Relaxed surfaces of AsP3 (P21/m)

Miller indices refer to the conventional cell with roughly a = 4.4 Å, b = 3.4 Å, c = 10.7 Å, beta = 90.3°. A slab's termination, or an adsorbate's site, needn't be the most stable one. Unless it was free, the lattice is the bulk crystal's, which may come from another functional.

A (001) slab (2 As and 6 P atoms), relaxed in r2SCAN+rVV10:
8
Lattice="3.3873 0 0 0 4.5299 0 0 0 21.5476" pbc="T T F"
As 2.54 4.044 6.944
P 0.847 2.46 7.068
P 2.54 0.317 9.186
P 0.847 1.783 9.19
P 2.54 2.747 12.358
P 0.847 4.213 12.361
P 2.54 2.07 14.479
As 0.847 0.486 14.603

A (113) slab (10 As and 30 P atoms), relaxed in r2SCAN+rVV10:
40
Lattice="5.6563 0 0 0.3175 13.5672 0 0 0 23.8095" pbc="T T F"
P 2.736 6.271 6.707
P 4.892 0.245 6.751
As 0.944 7.222 7.512
As 5.921 11.687 7.551
P 3.137 0.754 7.676
P 3.194 4.435 7.871
P 3.751 11.043 8.061
P 1.108 3.935 8.41
P 3.197 12.826 9.226
P 0.588 5.867 9.328
P 1.018 12.713 9.574
As 3.94 5.811 9.68
As 4.095 9.44 9.734
P 1.782 9.289 10.115
P 1.32 2.589 10.166
P 4.781 2.365 10.509
P 1.21 11.178 11.169
P 4.238 4.3 11.464
P 4.696 10.894 11.527
As 1.951 4.116 11.886
As 1.994 7.807 11.923
P 4.906 1.029 12.282
P 5.363 7.624 12.346
P 2.735 0.745 12.641
P 4.821 9.558 13.301
P 2.626 9.334 13.644
P 2.163 2.635 13.694
As 5.506 2.483 14.075
As 5.661 6.113 14.129
P 3.245 12.777 14.235
P 3.358 6.056 14.481
P 1.066 12.664 14.584
P 2.837 7.989 15.4
P 0.194 0.88 15.749
P 0.751 7.488 15.939
P 0.808 11.169 16.134
As 3.68 0.236 16.258
As 3.001 4.701 16.298
P 1.209 5.653 17.103
P 4.709 11.679 17.059

A (001) slab (2 As and 6 P atoms), relaxed in r2SCAN+rVV10:
8
Lattice="3.3873 0 0 0 4.5299 0 0 0 21.5079" pbc="T T F"
P 0.847 4.331 6.946
P 2.54 2.872 6.97
P 2.54 2.192 9.09
As 0.847 0.602 9.19
As 2.54 4.067 12.318
P 0.847 2.478 12.418
P 0.847 1.798 14.538
P 2.54 0.339 14.562

A (31-1) slab (16 As and 48 P atoms), relaxed in r2SCAN+rVV10:
64
Lattice="11.1259 0 0 -3.1507 10.8645 0 0 0 24.6299" pbc="T T F"
P 7.182 9.111 6.715
P 8.973 2.895 6.835
As 2.952 7.137 6.997
P 4.522 1.45 7.333
P -2.209 8.212 7.33
P 10.55 1.942 7.76
As 5.475 3.581 7.792
P 3.802 9.158 7.848
As 0.947 7.023 8.034
P 2.745 1.44 8.312
P 7.689 3.353 8.5
P 5.919 8.993 8.459
P 6.323 6.952 9.136
As 2.565 3.667 9.176
P 0.958 9.099 9.177
As 8.609 7.188 9.463
P 7.909 1.442 9.561
P 10.076 1.604 9.923
P 3.022 9.26 9.901
P 4.723 3.873 9.981
P -2.209 9.38 10.413
As -0.636 3.921 10.467
P 3.328 7.144 10.599
P 4.955 1.813 10.873
P -0.103 9.245 11.116
P 1.547 3.809 11.271
As 5.554 7.06 11.348
P 7.07 1.78 11.569
P 5.853 9.365 11.776
As 7.449 4.087 11.909
P 0.152 7.212 11.967
P 1.837 1.809 12.184
P 7.982 9.532 12.446
P 9.667 4.13 12.663
As 2.37 7.255 12.721
P 3.967 1.976 12.854
P 2.75 9.561 13.061
As 4.266 4.281 13.282
P 8.272 7.532 13.359
P 9.923 2.096 13.514
P 4.865 9.528 13.757
P 6.492 4.198 14.031
P 0.903 1.962 14.217
As -0.67 7.42 14.162
P 5.097 7.468 14.649
P 6.798 2.081 14.729
P -0.256 9.737 14.706
P 1.911 9.899 15.069
As 1.211 4.153 15.167
P 8.861 2.242 15.453
P 3.496 4.389 15.494
As 7.254 7.674 15.454
P 2.131 7.988 16.129
P 3.901 2.349 16.171
P 7.074 9.902 16.318
As 8.873 4.319 16.596
P 6.017 2.183 16.782
As 4.344 7.76 16.838
P -0.73 9.399 16.87
P 0.902 3.129 17.3
P 5.298 9.891 17.297
As 6.867 4.204 17.633
P 0.847 8.446 17.795
P 2.637 2.231 17.915

A (10-3) slab (8 As and 24 P atoms), relaxed in r2SCAN+rVV10 with the first 12 atoms held:
32
Lattice="3.3873 0 0 0 17.2445 0 0 0 25.1686" pbc="T T F"
P 0.847 16.839 10.703
As 2.54 2.761 11.032
As 0.847 7.417 11.302
P 2.54 10.584 11.63
P 2.54 6.245 12.383
P 0.847 9.449 12.559
P 2.54 14.441 12.61
P 0.847 0.401 12.786
P 0.847 13.306 13.538
As 2.54 16.473 13.867
As 0.847 3.884 14.137
P 2.54 7.051 14.465
P 2.54 4.659 7.026
P 0.847 7.714 7.225
P 0.847 3.439 7.845
As 2.54 6.612 8.436
As 0.847 9.928 8.388
P 2.54 0.723 9.754
P 2.54 9.244 9.834
P 0.847 3.992 10.013
P 0.847 12.523 10.236
P 2.54 13.924 10.235
P 0.847 9.965 14.934
P 2.54 11.367 14.932
P 2.54 2.654 15.156
P 0.847 14.646 15.335
P 0.847 5.923 15.415
As 0.847 0.033 16.733
As 2.54 13.962 16.781
P 2.54 3.206 17.324
P 2.54 16.176 17.944
P 0.847 1.986 18.142

A (12-3) slab (16 As and 48 P atoms), relaxed in r2SCAN+rVV10:
64
Lattice="9.6723 0 0 2.926 11.7753 0 0 0 25.4854" pbc="T T F"
P 1.821 3.865 6.847
As 4.198 4.081 6.908
P 3.05 2.014 6.963
P 6.944 2.345 7.453
As 2.488 8.023 7.611
P 10.972 10.068 7.957
P 3.545 10.06 8.052
P 6.655 9.233 8.214
P 8.863 1.902 8.384
P 6.039 4.029 8.506
As 10.034 4.013 8.734
P 2.674 1.467 9.085
As 8.339 7.902 9.054
P 5.17 9.802 9.612
P 2.018 7.116 9.716
P 9.689 9.837 9.782
P 4.693 1.049 9.897
P 2.17 3.407 10.037
P 8.194 1.079 10.35
As 5.311 3.222 10.598
As 4.126 6.574 10.556
P 7.526 6.741 10.943
P 11.317 8.94 10.9
P 0.422 0.541 11.358
P 4.728 8.71 11.449
P 7.47 2.829 11.506
P 3.886 0.289 11.805
As 1.191 2.688 12.031
As 9.542 6.061 11.962
P 6.789 8.39 12.249
P 3.203 5.82 12.572
P 10.338 8.175 12.726
P 8.745 11.568 12.759
P 3.282 2.148 12.913
P 12.294 11.354 13.236
As 6.615 1.907 13.523
As 5.294 5.28 13.455
P 2.599 7.679 13.681
P 8.687 5.139 13.98
P 4.683 11.033 14.036
P 6.062 7.427 14.127
P 8.631 1.226 14.542
P 7.766 10.804 14.585
As 2.358 1.394 14.93
As 10.846 4.746 14.887
P 7.964 6.889 15.135
P 4.315 4.561 15.448
P 1.792 6.919 15.589
P 9.394 9.907 15.704
P 4.467 0.852 15.769
P 4.24 9.942 15.873
As 7.818 0.066 16.432
P 3.81 6.501 16.401
As 6.123 3.955 16.752
P 10.118 3.938 16.979
P 7.294 6.065 17.102
P 2.755 10.51 17.271
P 5.865 9.683 17.434
P 8.111 9.675 17.529
As 6.923 11.72 17.875
P 9.213 5.622 18.032
P 3.435 5.954 18.523
As 2.287 3.887 18.578
P 4.663 4.103 18.638

A (12-3) slab (16 As and 48 P atoms), relaxed in r2SCAN+rVV10:
64
Lattice="9.6723 0 0 2.926 11.7753 0 0 0 25.4854" pbc="T T F"
P 1.795 3.851 6.862
As 4.172 4.064 6.907
P 3.019 1.998 6.977
P 6.92 2.313 7.475
As 2.482 8.032 7.597
P 3.536 10.068 8.044
P 10.96 10.067 7.953
P 6.569 8.977 8.109
P 8.852 1.889 8.405
P 6.017 4.011 8.502
As 10.011 4.007 8.753
As 8.348 7.832 9.019
P 2.654 1.458 9.104
P 5.23 9.8 9.555
P 2.031 7.12 9.709
P 9.648 9.797 9.76
P 4.674 1.048 9.911
P 2.146 3.398 10.055
P 8.173 1.06 10.365
As 4.148 6.602 10.542
As 5.301 3.221 10.606
P 7.54 6.72 10.941
P 11.294 8.945 10.89
P 0.406 0.524 11.374
P 4.756 8.733 11.417
P 7.46 2.826 11.504
P 3.876 0.274 11.818
As 1.17 2.672 12.046
As 9.554 6.056 11.961
P 6.81 8.386 12.225
P 3.225 5.836 12.555
P 10.338 8.172 12.722
P 8.745 11.571 12.764
P 3.26 2.132 12.93
P 12.273 11.357 13.261
As 5.315 5.296 13.44
As 6.603 1.912 13.525
P 2.608 7.694 13.667
P 8.697 5.142 13.982
P 6.079 7.444 14.111
P 4.655 11.01 14.068
P 8.617 1.248 14.544
P 7.789 10.798 14.596
As 2.337 1.366 14.944
As 1.184 4.746 14.88
P 7.984 6.908 15.12
P 4.339 4.57 15.43
P 1.811 6.92 15.574
P 9.435 9.946 15.726
P 4.454 0.848 15.776
P 4.18 9.943 15.93
P 3.831 6.51 16.381
As 7.809 0.136 16.467
As 6.146 3.961 16.732
P 10.14 3.957 16.984
P 7.305 6.078 17.08
P 5.874 9.675 17.441
P 2.841 10.766 17.376
P 8.123 9.677 17.532
As 6.929 11.711 17.888
P 9.237 5.655 18.011
P 3.466 5.97 18.508
As 2.312 3.904 18.578
P 4.689 4.117 18.624

A (21-1) slab (12 As and 36 P atoms), relaxed in r2SCAN+rVV10 with the first 18 atoms held:
48
Lattice="8.1496 0 0 -2.8935 10.9358 0 0 0 25.1587" pbc="T T F"
P 1.628 2.201 10.656
P 0.514 9.952 10.786
As 2.072 4.53 10.947
P 2.737 9.983 11.063
P 4.364 4.484 11.341
P 3.112 7.973 11.96
P 4.739 2.474 12.238
As 5.404 7.927 12.353
P 6.962 2.505 12.514
P -2.302 10.256 12.644
As -0.744 4.834 12.805
P -0.079 10.287 12.921
P 1.548 4.788 13.199
P 0.296 8.277 13.818
P 1.923 2.778 14.096
As 2.588 8.231 14.212
P 4.146 2.809 14.372
P 3.032 10.56 14.503
P 1.159 1.063 6.94
As 7.132 2.221 7.169
P -1.965 9.782 7.155
As 2.325 8.199 7.406
P 5.484 0.585 7.667
P 0.16 8.037 7.823
P 2.25 1.137 8.89
P 3.275 9.71 8.929
As 4.861 4.017 8.998
P -0.946 3.692 9.05
P 4.342 1.724 9.168
P 5.478 9.824 9.249
P 5.816 7.739 10.019
As 0.004 7.726 10.112
P 7.581 2.02 10.461
P 5.229 10.741 14.697
As 4.656 5.035 15.047
P -1.156 5.022 15.139
P 7.332 2.936 15.91
P 3.211 0.101 15.991
P 5.606 9.069 16.108
P 1.385 3.051 16.23
As -0.201 8.744 16.161
P 5.304 0.688 16.269
P 4.501 4.724 17.336
P 2.07 1.24 17.491
As 2.335 4.562 17.752
P 6.625 2.979 18.003
As -2.472 10.54 17.99
P 6.394 0.763 18.219

A (011) slab (8 As and 24 P atoms), relaxed in r2SCAN+rVV10:
32
Lattice="4.5299 0 0 -0.1396 11.3113 0 0 0 26.1927" pbc="T T F"
P 2.212 3.332 6.827
P 2.154 10.165 7.077
As 3.682 8.561 7.688
P 3.632 2.115 7.862
As 0.689 4.185 8.286
P 0.699 10.381 8.629
P 2.454 7.662 9.452
P 2.562 1.769 9.739
P 1.937 3.814 10.204
P 1.819 9.569 10.32
As 4.059 6.919 11.005
P 4.107 1.277 11.242
P 0.279 9.032 11.81
As 0.332 3.443 11.876
P 2.467 6.447 12.686
P 2.633 0.814 12.834
P 1.757 8.468 13.359
P 1.923 2.836 13.507
As 4.058 5.84 14.316
P 4.111 0.25 14.383
P 0.284 8.005 14.951
As 0.331 2.364 15.188
P 2.432 11.024 15.873
P 2.453 5.468 15.988
P 1.828 7.514 16.454
P 1.936 1.621 16.74
P 3.552 10.213 17.564
As 3.702 5.098 17.907
P 0.758 7.167 18.33
As 0.709 0.721 18.505
P 2.096 10.429 19.116
P 2.178 5.95 19.365

A (31-2) slab (18 As and 54 P atoms), relaxed in r2SCAN+rVV10 with the first 28 atoms held:
72
Lattice="11.1259 0 0 4.8813 11.1082 0 0 0 26.0662" pbc="T T F"
P 9.917 2.386 10.723
P 6.548 4.635 10.96
P 5.116 8.107 11.087
P 12.873 10.355 11.324
P 12.061 2.526 11.357
As 12.386 4.887 11.532
As 7.31 8.181 11.854
P 7.635 10.542 12.029
P 6.823 2.713 12.062
P 3.454 4.961 12.3
P 13.148 8.433 12.427
P 8.967 2.853 12.697
P 9.779 10.682 12.664
As 9.292 5.213 12.872
As 4.216 8.508 13.194
P 3.729 3.039 13.402
P 15.667 10.868 13.369
P 11.486 5.288 13.64
P 10.054 8.76 13.767
P 5.873 3.18 14.037
P 6.685 11.009 14.004
As 6.198 5.54 14.212
As 12.248 8.834 14.534
P 7.692 0.087 14.709
P 11.761 3.366 14.742
P 8.393 5.615 14.979
P 6.96 9.086 15.107
P 9.836 0.227 15.344
P 2.839 3.283 6.584
P 9.012 9.562 7.007
P 9.438 1.852 7.202
As 10.44 3.999 7.513
As 4.763 7.681 7.518
P 4.426 2.431 7.589
P 10.733 8.732 7.747
P 5.629 9.792 8.115
P 7.672 1.945 8.197
P 12.663 3.846 8.2
As 13.867 7.726 8.529
P 7.745 9.709 8.744
As 7.547 4.247 8.875
P 1.794 2.035 9.408
P 13.896 9.93 9.402
P 9.705 4.398 9.679
P 8.142 7.786 9.711
P 3.96 2.231 9.772
As 10.434 8.029 10.009
P 4.829 10.127 10.134
As 4.345 4.584 10.171
P 10.733 10.329 10.665
P 2.775 3.392 15.401
P 8.679 3.594 15.933
As 9.163 9.137 15.895
As 3.075 5.692 16.057
P 4.667 0.382 16.294
P 5.367 5.936 16.356
P 14.929 9.323 16.388
P 6.833 0.578 16.658
P 10.738 3.791 16.665
As 5.961 9.474 17.191
P 5.763 4.012 17.322
As 10.767 5.995 17.538
P 0.954 0.668 17.869
P 11.971 9.875 17.866
P 7.879 3.929 17.951
P 2.775 4.989 18.319
P 4.201 0.182 18.477
As 8.745 6.04 18.548
As 14.194 9.722 18.553
P 10.315 0.761 18.864
P 4.496 4.159 19.059
P 10.669 10.438 19.482

A (31-2) slab (26 As and 78 P atoms), relaxed in r2SCAN+rVV10 with the first 28 atoms held:
104
Lattice="11.1259 0 0 4.8813 11.1082 0 0 0 31.4258" pbc="T T F"
P 3.729 3.039 13.402
P 11.486 5.288 13.64
P 10.054 8.76 13.767
P 5.873 3.18 14.037
P 6.685 11.009 14.004
As 6.198 5.54 14.212
As 12.248 8.834 14.534
P 7.692 0.087 14.709
P 11.761 3.366 14.742
P 8.393 5.615 14.979
P 6.96 9.086 15.107
P 9.836 0.227 15.344
P 2.779 3.506 15.377
As 3.104 5.867 15.552
As 9.154 9.161 15.874
P 4.598 0.413 16.049
P 8.667 3.692 16.082
P 5.299 5.941 16.319
P 14.992 9.413 16.446
P 6.742 0.554 16.684
P 10.811 3.833 16.717
As 11.136 6.193 16.892
As 6.061 9.488 17.214
P 1.504 0.74 17.389
P 5.573 4.019 17.422
P 13.331 6.268 17.659
P 11.898 9.74 17.786
P 3.648 0.88 18.024
P 2.82 2.974 6.688
P 9.014 9.434 7.051
P 9.545 1.755 7.255
As 10.511 3.917 7.521
As 4.839 7.609 7.58
P 4.371 2.087 7.718
P 10.723 8.571 7.781
P 7.763 1.832 8.218
P 5.66 9.746 8.154
P 12.7 3.699 8.285
As 13.927 7.623 8.557
As 7.557 4.137 8.816
P 7.769 9.642 8.803
P 13.905 9.833 9.405
P 1.742 1.931 9.582
P 9.699 4.453 9.634
P 8.123 7.712 9.776
P 3.913 2.087 9.912
As 4.322 4.449 10.12
As 10.417 7.928 10.059
P 4.824 10.116 10.156
P 10.721 10.238 10.646
P 9.914 2.504 10.758
P 6.522 4.503 10.873
P 5.136 8.121 11.141
P 12.847 10.234 11.31
P 12.003 2.545 11.513
As 12.409 4.871 11.539
As 7.334 8.137 11.938
P 7.642 10.493 12.038
P 6.818 2.659 12.074
P 3.499 4.943 12.26
P 13.142 8.35 12.441
P 9.791 10.669 12.648
P 8.949 2.887 12.712
As 9.283 5.229 12.874
As 4.212 8.484 13.238
P 15.653 10.844 13.381
P 7.731 4.184 18.045
As 8.047 6.544 18.188
As 14.102 9.798 18.551
P 9.555 1.032 18.714
P 2.467 4.358 18.778
P 10.243 6.678 18.985
P 8.76 10.085 19.166
P 0.559 1.26 19.352
P 4.616 4.534 19.388
As 4.924 6.891 19.488
P 6.5 1.375 19.913
As 10.976 10.157 19.886
P 10.538 4.793 20.115
P 7.123 6.907 20.285
P 5.737 10.525 20.553
P 8.59 1.415 20.668
P 12.664 4.79 20.78
P 7.434 4.911 21.27
As 7.936 10.578 21.306
As 12.967 7.099 21.367
P 3.465 1.833 21.514
P 4.136 7.316 21.649
P 5.635 1.988 21.844
P 13.686 10.574 21.792
P 9.48 5.195 22.02
P 4.489 5.386 22.623
As 15.828 10.891 22.61
As 9.457 7.405 22.869
P 5.803 0.22 23.141
P 10.74 2.087 23.208
P 6.599 5.282 23.271
P 12.662 6.457 23.645
P 3.007 1.832 23.708
As 7.42 7.419 23.845
As 7.992 0.002 23.905
P 8.958 2.164 24.171
P 3.245 5.594 24.375
P 4.557 0.946 24.738
